Relaxed structures: Pm-3n V3Si(100) on Immm V3B4(001)

2 cells of V3Si(100) on 5 of V3B4(001), with [01-1] along [2-10]; the film is strained by +2.2% and +0.4% in the plane and −1.0% along its normal. The learned potential PET-MAD placed the film on the substrate, for up to three pairs of terminations. DFT then relaxed up to 6 Å on each side of the interface, with the rest of the substrate held and the rest of the film rigid, and the same atoms of each slab alone.

The interface (40 B, 10 Si and 60 V atoms), relaxed in r2SCAN+rVV10:
110
Lattice="-5.9343 3.0219 0 -2.9671 -6.0437 0 0 0 36" pbc="T T F"
V -2.966 -4.535 6.52
V -5.933 -1.513 6.52
V -2.966 -1.513 6.52
V -5.933 1.509 6.52
V -2.966 1.509 6.52
B -7.416 -3.027 7.039
B -4.449 -3.027 7.039
B -7.416 -0.006 7.039
B -4.449 -0.006 7.039
B -1.482 -0.006 7.039
B -5.934 -3.023 8.006
B -2.967 -3.023 8.006
B -5.934 -0.001 8.006
B -2.967 -0.001 8.006
B 0 -0.001 8.006
V -4.451 -4.533 8.905
V -7.418 -1.512 8.905
V -4.451 -1.512 8.905
V -1.484 -1.512 8.905
V -4.451 1.51 8.905
B -5.935 -3.023 9.736
B -2.968 -3.023 9.736
B -5.935 -0.002 9.736
B -2.968 -0.001 9.736
B -0.001 -0.001 9.736
B -7.418 -3.022 10.669
B -4.451 -3.022 10.669
B -1.484 -3.022 10.669
B -4.451 0 10.669
B -1.484 0 10.669
V -2.967 -4.533 11.339
V -5.934 -1.511 11.339
V -2.967 -1.511 11.339
V -5.934 1.511 11.339
V -2.967 1.511 11.339
V -7.418 -3.022 12.978
V -4.451 -3.022 12.978
V -1.484 -3.022 12.978
V -4.451 0 12.978
V -1.484 0 12.978
B -2.967 -4.533 13.644
B -5.932 -1.509 13.648
B -2.966 -1.511 13.648
B -5.936 1.511 13.648
B -2.969 1.509 13.648
B -4.449 -4.532 14.574
B -7.419 -1.511 14.574
B -4.447 -1.508 14.584
B -1.483 -1.511 14.591
B -4.454 1.508 14.584
V -5.934 -3.022 15.443
V -2.96 -3.017 15.442
V -5.936 0.003 15.444
V -2.964 -0.002 15.444
V -0.006 -0.005 15.442
B -4.446 -4.531 16.296
B -7.422 -1.512 16.297
B -4.43 -1.507 16.317
B -1.483 -1.511 16.333
B -4.471 1.507 16.317
B -5.941 -4.525 17.179
B -2.967 -4.533 17.196
B -5.926 -1.519 17.179
B -2.955 -1.498 17.284
B -5.945 1.499 17.285
V -7.447 -3.018 17.902
V -4.421 -3.025 17.902
V -7.421 -0.018 17.92
V -4.45 0 17.93
V -1.479 0.018 17.919
V -5.844 -4.549 19.377
V -6.019 -1.495 19.377
V -2.824 -1.643 19.701
V -6.076 1.647 19.703
Si -2.966 -4.534 19.776
Si -4.45 0.001 20.586
V -7.212 -3.267 20.733
V -4.651 -2.776 20.735
V -6.77 -0.711 21.441
V -2.135 0.717 21.446
Si -1.481 -1.508 22.599
V -3.3 -3.425 22.7
V -8.563 -2.612 22.697
V -4.052 -1.147 22.769
V -4.845 1.152 22.769
Si -5.933 -3.019 22.858
V -6.675 -0.705 23.817
V -2.221 0.711 23.817
Si -2.964 -4.531 25.039
V -7.057 -3.407 25.038
V -4.807 -2.632 25.039
V -2.606 -1.896 25.038
Si -4.447 0.001 25.039
V -6.29 1.901 25.039
V -6.673 -0.752 26.225
V -2.222 0.759 26.225
V -3.333 -3.394 27.292
Si -5.934 -3.02 27.348
V -8.533 -2.649 27.294
Si -1.483 -1.509 27.348
V -4.082 -1.138 27.294
V -4.816 1.139 27.292
V -6.674 -0.75 28.587
V -2.223 0.76 28.587
V -7.158 -3.449 29.541
V -4.706 -2.586 29.54
V -2.708 -1.939 29.541
V -6.19 1.947 29.54
Si -2.964 -4.527 29.569
Si -4.447 0.006 29.569

The strained slab of Pm-3n V3Si(100) alone (10 Si and 30 V atoms), relaxed in r2SCAN+rVV10:
40
Lattice="-5.9343 3.0219 0 -2.9671 -6.0437 0 0 0 24" pbc="T T F"
V -6.654 -0.791 6.872
V -2.23 0.798 6.872
Si -2.959 -4.528 7.95
Si -4.442 0.005 7.949
V -7.006 -3.39 8.015
V -4.846 -2.645 8.016
V -2.553 -1.878 8.016
V -6.332 1.887 8.016
V -6.669 -0.747 9.007
V -2.216 0.756 9.007
V -3.328 -3.375 10.247
V -8.524 -2.66 10.246
V -4.073 -1.149 10.246
V -4.811 1.158 10.246
Si -5.926 -3.017 10.288
Si -1.475 -1.507 10.288
V -6.668 -0.751 11.424
V -2.217 0.759 11.424
Si -2.958 -4.53 12.563
V -7.051 -3.406 12.562
V -4.801 -2.63 12.563
V -2.6 -1.895 12.562
Si -4.442 0.003 12.563
V -6.284 1.903 12.563
V -6.667 -0.75 13.749
V -2.216 0.76 13.749
V -3.327 -3.393 14.816
V -8.527 -2.647 14.818
V -4.076 -1.136 14.818
V -4.81 1.14 14.816
Si -5.928 -3.019 14.872
Si -1.477 -1.508 14.872
V -6.668 -0.749 16.111
V -2.217 0.762 16.111
Si -2.958 -4.525 17.093
V -7.153 -3.448 17.065
V -4.701 -2.584 17.064
V -2.702 -1.937 17.065
Si -4.442 0.008 17.093
V -6.184 1.949 17.064

The interface (40 B, 10 Si and 60 V atoms), relaxed in r2SCAN+rVV10:
110
Lattice="-5.9343 3.0219 0 -2.9671 -6.0437 0 0 0 38.4" pbc="T T F"
V -2.966 -4.535 7.471
V -5.933 -1.513 7.471
V -2.966 -1.513 7.471
V -5.933 1.509 7.471
V -2.966 1.509 7.471
B -7.416 -3.027 7.99
B -4.449 -3.027 7.99
B -7.416 -0.006 7.99
B -4.449 -0.006 7.99
B -1.482 -0.006 7.99
B -5.934 -3.023 8.957
B -2.967 -3.023 8.957
B -5.934 -0.001 8.957
B -2.967 -0.001 8.957
B 0 -0.001 8.957
V -4.451 -4.533 9.856
V -7.418 -1.512 9.856
V -4.451 -1.512 9.856
V -1.484 -1.512 9.856
V -4.451 1.51 9.856
B -5.935 -3.023 10.687
B -2.968 -3.023 10.687
B -5.935 -0.002 10.687
B -2.968 -0.001 10.687
B -0.001 -0.001 10.687
B -7.418 -3.022 11.62
B -4.451 -3.022 11.62
B -1.484 -3.022 11.62
B -4.451 0 11.62
B -1.484 0 11.62
V -2.967 -4.533 12.29
V -5.934 -1.511 12.29
V -2.967 -1.511 12.29
V -5.934 1.511 12.29
V -2.967 1.511 12.29
V -7.418 -3.022 13.929
V -4.451 -3.022 13.929
V -1.484 -3.022 13.929
V -4.451 0 13.929
V -1.484 0 13.929
B -2.966 -4.534 14.598
B -5.937 -1.509 14.598
B -2.964 -1.513 14.598
B -5.935 1.512 14.598
B -2.967 1.511 14.598
B -4.447 -4.535 15.533
B -7.421 -1.51 15.537
B -4.45 -1.511 15.521
B -1.48 -1.512 15.538
B -4.455 1.513 15.533
V -5.935 -3.015 16.377
V -2.964 -3.027 16.394
V -5.937 0.005 16.394
V -2.966 -0.008 16.377
V 0 0 16.409
B -4.45 -1.511 17.242
B -4.445 -4.546 17.262
B -7.426 -1.51 17.278
B -1.475 -1.512 17.279
B -4.456 1.523 17.262
B -2.967 1.51 18.142
B -2.979 -4.545 18.236
B -5.927 -1.473 18.152
B -2.973 -1.55 18.154
B -5.921 1.523 18.236
V -4.529 -3.024 18.807
V -4.373 0.002 18.808
V -7.381 -3.018 18.864
V -7.416 -0.001 18.862
V -1.519 -0.004 18.866
Si -5.931 -4.532 20.535
V -3.222 -4.794 20.631
V -5.671 1.778 20.63
V -3.89 -2.536 20.988
V -4.997 -0.474 20.995
Si -7.412 0.001 21.171
V -6.634 -2.356 21.67
V -2.255 -0.661 21.674
V -4.833 -4.187 22.974
Si -8.895 -3.02 22.971
V -4.055 1.17 22.974
V -2.642 -3.432 23.183
Si -4.444 -1.511 23.194
V -6.247 0.414 23.183
V -6.694 -2.262 24.196
V -2.195 -0.755 24.197
Si -5.928 -4.531 25.344
V -3.346 -4.915 25.357
V -4.089 -2.675 25.397
V -4.8 -0.343 25.398
Si -7.412 0.001 25.414
V -5.543 1.897 25.357
V -6.67 -2.266 26.517
V -2.219 -0.755 26.517
Si -8.897 -3.019 27.638
Si -4.446 -1.508 27.638
V -4.793 -4.14 27.678
V -2.613 -3.409 27.678
V -6.276 0.393 27.678
V -4.097 1.124 27.678
V -6.67 -2.264 28.951
V -2.219 -0.753 28.951
V -3.319 -4.934 29.905
V -4.087 -2.619 29.899
V -4.803 -0.401 29.905
V -5.571 1.913 29.899
Si -5.93 -4.53 29.984
Si -7.414 0.002 29.984
V -6.67 -2.264 31.028
V -2.22 -0.753 31.028

The strained slab of Pm-3n V3Si(100) alone (10 Si and 30 V atoms), relaxed in r2SCAN+rVV10:
40
Lattice="-5.9343 3.0219 0 -2.9671 -6.0437 0 0 0 24" pbc="T T F"
Si -5.918 -4.532 6.819
Si -7.412 -0.003 6.819
V -3.359 -4.791 6.974
V -4.037 -2.767 6.975
V -4.845 -0.245 6.978
V -5.517 1.754 6.979
V -6.667 -2.268 7.828
V -2.212 -0.756 7.827
V -4.805 -4.147 9.147
V -2.591 -3.409 9.147
V -6.3 0.381 9.142
V -4.063 1.127 9.142
Si -8.889 -3.025 9.162
Si -4.441 -1.509 9.162
V -6.665 -2.267 10.28
V -2.214 -0.756 10.28
V -3.32 -4.899 11.438
Si -5.924 -4.534 11.44
V -4.076 -2.656 11.438
V -4.805 -0.365 11.438
Si -7.406 -0.001 11.44
V -5.559 1.874 11.437
V -6.666 -2.268 12.584
V -2.215 -0.757 12.584
V -4.788 -4.142 13.746
V -2.608 -3.411 13.746
Si -8.892 -3.022 13.705
Si -4.441 -1.511 13.705
V -6.272 0.39 13.746
V -4.092 1.122 13.746
V -6.665 -2.266 15.018
V -2.214 -0.755 15.018
V -3.315 -4.936 15.973
V -4.083 -2.622 15.966
V -4.798 -0.403 15.973
V -5.566 1.911 15.966
Si -5.926 -4.533 16.051
Si -7.409 0 16.051
V -6.666 -2.266 17.095
V -2.215 -0.755 17.095
